Relaxed crystal structures

AlSiTe3 (P-31m), relaxed in optB88-vdW:
{"group": "P-31m", "cell": {"a": 6.93, "c": 7.149}, "sites": [["Al", "2c", "1/3", "2/3", 0], ["Si", "2e", 0, 0, 0.1608], ["Te", "6k", 0.3552, 0, 0.2508]]}

ScInTe3 (R3m), relaxed in r2SCAN+rVV10:
{"group": "R3m", "cell": {"a": 4.191, "c": 30.485}, "sites": [["In", "3a", 0, 0, 0], ["Sc", "3a", 0, 0, 0.204], ["Te", "3a", 0, 0, 0.3821], ["Te", "3a", 0, 0, 0.5987], ["Te", "3a", 0, 0, 0.8215]]}
